Relaxed crystal structures

Ag5(BF4)2F4 (P-1), relaxed in r2SCAN:
{"group": "P-1", "cell": {"a": 6.662, "b": 6.764, "c": 6.711, "alpha": 64.75, "beta": 68.27, "gamma": 71.32}, "sites": [["Ag", "1a", 0, 0, 0], ["Ag", "2i", 0.0852, 0.341, 0.3181], ["Ag", "2i", 0.4451, 0.7851, 0.1846], ["B", "2i", 0.3876, 0.742, 0.6861], ["F", "2i", 0.0714, 0.7104, 0.2813], ["F", "2i", 0.233, 0.8704, 0.5603], ["F", "2i", 0.1933, 0.1474, 0.0661], ["F", "2i", 0.2965, 0.5675, 0.8728], ["F", "2i", 0.4404, 0.8742, 0.7652], ["F", "2i", 0.4209, 0.3478, 0.4532]]}

Ag(BF4)F (P4/n), relaxed in r2SCANh:
{"group": "P4/n", "origin": 2, "cell": {"a": 6.623, "c": 4.027}, "sites": [["Ag", "2c", 0.25, 0.25, 0.1845], ["F", "2c", 0.25, 0.25, 0.6846], ["B", "2a", 0.25, 0.75, 0], ["F", "8g", 0.3254, 0.5939, 0.1982]]}
